Relaxed surfaces of AlAsO4 (R-3)

Miller indices refer to the conventional cell with roughly a = 4.8 Å, c = 20.1 Å. A slab's termination, or an adsorbate's site, needn't be the most stable one. Unless it was free, the lattice is the bulk crystal's, which may come from another functional.

A (0001) slab (4 Al, 4 As and 16 O atoms), relaxed in r2SCAN+rVV10 with the first 10 atoms held:
24
Lattice="4.7556 0 0 -2.3778 4.1185 0 0 0 27.5104" pbc="T T F"
O 3.164 0.011 11.38
O 0.805 1.373 11.38
O 3.164 2.735 11.38
As 0 0 12.153
O 0 0 13.742
O 0 2.746 13.769
As 0 2.746 15.357
O 1.591 0.011 16.131
O 3.951 1.373 16.131
O 1.591 2.735 16.131
O 0 0 6.956
As 0 0 8.541
O -0.797 1.387 9.317
O 1.575 2.735 9.317
O -0.778 4.115 9.317
Al 2.378 1.373 10.34
Al 0 2.746 10.362
Al 0 0 17.148
Al 2.378 1.373 17.17
O 3.181 0.011 18.194
O 0.797 1.358 18.194
O 3.156 2.749 18.194
As 0 2.746 18.97
O 0 2.746 20.555

A (0001) slab (6 Al, 6 As and 24 O atoms), relaxed in r2SCAN+rVV10 with the first 14 atoms held:
36
Lattice="4.7556 0 0 -2.3778 4.1185 0 0 0 34.3192" pbc="T T F"
O 0 0 13.742
O 0 2.746 13.769
As 0 2.746 15.357
O 1.591 0.011 16.131
O 3.951 1.373 16.131
O 1.591 2.735 16.131
Al 0 0 17.141
Al 2.378 1.373 17.179
O 3.183 0 18.188
O 0.787 1.362 18.188
O -1.591 2.756 18.188
As 0 2.746 18.962
O 2.378 1.373 20.578
O 0 2.746 20.55
O 0 0 6.954
As 0 0 8.539
O -0.797 1.387 9.314
O 1.575 2.735 9.314
O -0.778 4.115 9.314
Al 2.378 1.373 10.339
Al 0 2.746 10.36
O 3.166 0.008 11.377
O 0.802 1.373 11.377
O 3.166 2.737 11.377
As 0 0 12.153
As 2.378 1.373 22.166
O 1.576 0 22.942
O -0.788 1.364 22.942
O 1.59 2.754 22.942
Al 0 0 23.98
Al 0 2.746 23.96
O 0.778 1.376 25.005
O -1.575 2.757 25.005
O 0.797 4.104 25.005
As 2.378 1.373 25.781
O 2.378 1.373 27.366
